Relaxed structures: R-3m PdCoO2(01-15) on P63mc CdSe(10-10)

3 cells of PdCoO2(01-15) on 2 of CdSe(10-10), with [31-4-1] along [1-21-3]; the film is strained by +2.4% and −1.8% in the plane and +0.1% along its normal. The learned potential PET-MAD placed the film on the substrate, for up to three pairs of terminations. DFT then relaxed up to 6 Å on each side of the interface, with the rest of the substrate held and the rest of the film rigid, and the same atoms of each slab alone.

The strained slab of R-3m PdCoO2(01-15) alone (18 Co, 36 O and 18 Pd atoms), relaxed in r2SCAN+rVV10:
72
Lattice="4.3285 7.0487 0 -4.3285 7.0487 0 0 0 24" pbc="T T F"
Pd -2.854 5.346 6.485
Pd 0.032 5.345 6.485
Pd 2.918 5.345 6.484
O -1.412 2.5 7.17
O 1.474 2.499 7.17
O 0.031 9.548 7.17
Co 0.031 1.344 7.359
O -2.854 7.134 7.418
O 0.031 7.134 7.418
O 2.917 7.134 7.418
Co -1.411 8.393 7.359
Co 1.474 8.393 7.359
Pd -1.411 4.053 8.374
Pd 1.474 4.052 8.373
Pd 0.032 11.101 8.374
O 0.032 1.134 9.194
O -1.411 8.183 9.194
O 1.474 8.183 9.194
Co -2.854 6.961 9.315
Co 0.032 6.961 9.315
Co 2.917 6.961 9.315
O -1.411 5.732 9.457
O 1.475 5.731 9.457
O 0.032 12.78 9.457
Pd 0.032 2.76 10.338
Pd -1.411 9.809 10.338
Pd 1.475 9.809 10.338
O -2.853 6.843 11.202
O 0.032 6.843 11.202
O 2.918 6.843 11.202
Co -1.411 5.618 11.336
Co 1.475 5.618 11.336
Co 0.032 12.667 11.336
O 0.032 4.392 11.467
O -1.411 11.44 11.467
O 1.475 11.44 11.467
Pd -2.852 8.472 12.345
Pd 0.034 8.472 12.345
Pd 2.92 8.472 12.345
O -1.409 5.499 13.215
O 1.477 5.499 13.215
O 0.034 12.548 13.215
Co 0.031 4.274 13.355
Co -1.412 11.323 13.355
Co 1.474 11.323 13.355
O -1.411 3.059 13.478
O 1.475 3.059 13.478
O 0.032 10.108 13.478
Pd 0.033 0.086 14.34
Pd -1.41 7.135 14.34
Pd 1.475 7.135 14.34
O 0.032 4.162 15.244
O -1.411 11.21 15.244
O 1.475 11.21 15.244
Co -1.413 2.936 15.386
Co 1.473 2.936 15.386
Co 0.03 9.984 15.386
O 0.031 1.722 15.472
O -1.411 8.771 15.472
O 1.474 8.771 15.472
Pd -2.855 5.855 16.317
Pd 0.031 5.855 16.317
Pd 2.916 5.855 16.317
O -1.412 2.721 17.24
O 1.474 2.721 17.24
O 0.031 9.77 17.24
Co 0.029 1.501 17.285
Co -1.414 8.55 17.285
Co 1.472 8.55 17.285
O -2.855 7.401 17.498
O 0.031 7.401 17.498
O 2.916 7.401 17.498

The interface (24 Cd, 18 Co, 36 O, 18 Pd and 24 Se atoms), relaxed in r2SCAN+rVV10:
120
Lattice="4.3285 7.0487 0 -4.3285 7.0487 0 0 0 46.08" pbc="T T F"
Se -2.165 4.154 6.76
Se 2.163 4.154 6.76
Cd -2.161 6.536 7.597
Cd 2.167 6.535 7.597
Cd 0 3.524 8.108
Cd 0 10.572 8.108
Se 0.001 0.805 8.228
Se 0.001 7.853 8.228
Se -0.001 4.354 10.662
Cd 0.001 7.003 10.748
Se -0.001 11.402 10.662
Cd 0.001 14.052 10.748
Se -2.164 7.919 11.94
Se 2.164 7.919 11.94
Cd -2.164 10.571 11.94
Cd 2.164 10.571 11.94
Se -2.164 4.394 14.439
Se 2.164 4.394 14.439
Cd -2.164 7.047 14.439
Cd 2.164 7.047 14.439
Se 0 0.87 15.688
Cd 0 3.523 15.688
Se 0 7.919 15.688
Cd 0 10.571 15.688
Se 0 4.394 18.188
Cd 0 7.047 18.188
Se 0 11.443 18.188
Cd 0 14.096 18.188
Se -2.164 7.919 19.437
Se 2.164 7.919 19.437
Cd -2.164 10.571 19.437
Cd 2.164 10.571 19.437
Se -2.164 4.394 21.936
Se 2.164 4.394 21.936
Cd -2.164 7.047 21.936
Cd 2.164 7.047 21.936
Se -0.001 1.04 22.916
Se -0.011 7.978 23.07
Cd -0.002 10.612 23.236
Cd -0.001 3.675 23.339
Cd -0.082 13.947 25.277
Cd -0.167 7.383 25.674
Se 0.053 4.774 25.783
Se 0.116 11.469 25.794
Se 2.258 8.391 26.073
Se -2.52 8.52 26.11
Cd -1.94 3.838 27.227
Cd 2.206 4.109 27.184
O 4.053 7.026 28.319
O -1.704 7.017 28.398
O 1.097 7.001 28.365
Co -3.155 8.208 28.395
Co 2.578 8.164 28.408
O -0.324 2.415 28.547
Co -0.297 8.202 28.529
O -1.736 9.485 28.633
O 1.169 9.464 28.603
Pd 1.139 5.452 29.529
Pd -0.297 12.515 29.49
Pd -1.746 5.47 29.555
O 2.588 8.348 30.342
O -3.198 8.354 30.331
Co -0.305 2.515 30.427
O -0.294 8.371 30.367
Co -1.751 9.579 30.474
Co 1.151 9.578 30.461
O -1.744 3.756 30.595
O 1.139 3.754 30.596
O -0.304 10.822 30.594
Pd -3.202 6.748 31.485
Pd -0.297 6.744 31.5
Pd 2.588 6.74 31.484
O -0.305 2.646 32.34
O -1.747 9.702 32.361
O 1.139 9.702 32.354
Co -1.746 3.869 32.472
Co 1.135 3.868 32.473
Co -0.304 10.925 32.475
O -0.305 5.101 32.612
O 2.58 5.101 32.611
O 1.137 12.154 32.611
Pd -0.304 1.025 33.483
Pd -1.747 8.074 33.483
Pd 1.139 8.074 33.483
O -1.748 3.996 34.362
O 1.138 3.996 34.362
O -0.305 11.044 34.362
Co -3.193 5.221 34.49
Co -0.307 5.221 34.49
Co 2.578 5.221 34.49
O -1.749 6.445 34.63
O 1.136 6.445 34.63
O -0.306 13.493 34.63
Pd 1.138 2.36 35.488
Pd -0.305 9.408 35.488
Pd 2.58 9.408 35.488
O -3.192 5.334 36.369
O -0.306 5.333 36.369
O 2.579 5.333 36.369
Co -1.751 6.559 36.518
Co 1.135 6.559 36.518
Co 4.02 6.559 36.518
O -3.192 7.784 36.643
O -0.307 7.784 36.643
O 2.579 7.784 36.643
Pd -0.308 3.643 37.454
Pd -1.751 10.691 37.454
Pd 1.134 10.691 37.454
O -1.751 6.732 38.416
O 1.134 6.732 38.416
O 4.02 6.731 38.416
Co -3.196 7.992 38.483
Co -0.31 7.992 38.483
Co 2.576 7.992 38.483
O -0.311 2.097 38.684
O -1.754 9.145 38.684
O 1.132 9.145 38.684
Pd -1.747 4.925 39.324
Pd 1.138 4.925 39.324
Pd -0.305 11.973 39.324

The strained slab of R-3m PdCoO2(01-15) alone (18 Co, 36 O and 18 Pd atoms), relaxed in r2SCAN+rVV10:
72
Lattice="4.3285 7.0487 0 -4.3285 7.0487 0 0 0 24" pbc="T T F"
O -1.77 7.03 6.529
O 1.116 7.029 6.529
O 4.001 7.03 6.529
Co -3.213 8.185 6.717
Co -0.327 8.185 6.717
Co 2.558 8.185 6.717
O -0.327 2.368 6.768
O -1.77 9.417 6.767
O 1.116 9.417 6.767
Pd -1.77 5.471 7.695
Pd 1.116 5.471 7.696
Pd -0.327 12.52 7.695
O -3.213 8.377 8.536
O -0.327 8.377 8.536
O 2.558 8.377 8.536
Co -0.327 2.55 8.621
Co -1.77 9.599 8.621
Co 1.116 9.599 8.621
O -1.77 3.779 8.768
O 1.116 3.779 8.768
O -0.327 10.828 8.768
Pd -3.212 6.75 9.663
Pd -0.327 6.75 9.663
Pd 2.559 6.75 9.663
O -0.327 2.668 10.524
O -1.769 9.717 10.524
O 1.116 9.717 10.524
Co -1.77 3.887 10.647
Co 1.116 3.887 10.647
Co -0.327 10.935 10.647
O -0.327 5.117 10.784
O 2.559 5.117 10.784
O 1.116 12.166 10.784
Pd -0.325 1.044 11.658
Pd -1.768 8.092 11.658
Pd 1.117 8.092 11.658
O -1.769 4.014 12.537
O 1.117 4.014 12.537
O -0.326 11.063 12.537
Co -3.214 5.24 12.665
Co -0.329 5.24 12.665
Co 2.557 5.24 12.665
O -1.771 6.463 12.805
O 1.115 6.463 12.805
O -0.328 13.512 12.805
Pd 1.116 2.378 13.663
Pd -0.326 9.427 13.663
Pd 2.559 9.427 13.663
O -3.213 5.352 14.544
O -0.327 5.352 14.544
O 2.558 5.352 14.544
Co -1.772 6.578 14.693
Co 1.113 6.578 14.693
Co 3.999 6.578 14.693
O -3.214 7.803 14.818
O -0.328 7.803 14.818
O 2.558 7.803 14.818
Pd -0.33 3.661 15.629
Pd -1.772 10.71 15.629
Pd 1.113 10.71 15.629
O -1.772 6.75 16.591
O 1.113 6.75 16.591
O 3.999 6.75 16.591
Co -3.217 8.01 16.658
Co -0.331 8.01 16.658
Co 2.554 8.01 16.658
O -0.332 2.115 16.858
O -1.775 9.164 16.858
O 1.111 9.164 16.858
Pd -1.769 4.943 17.499
Pd 1.117 4.943 17.499
Pd -0.326 11.992 17.499
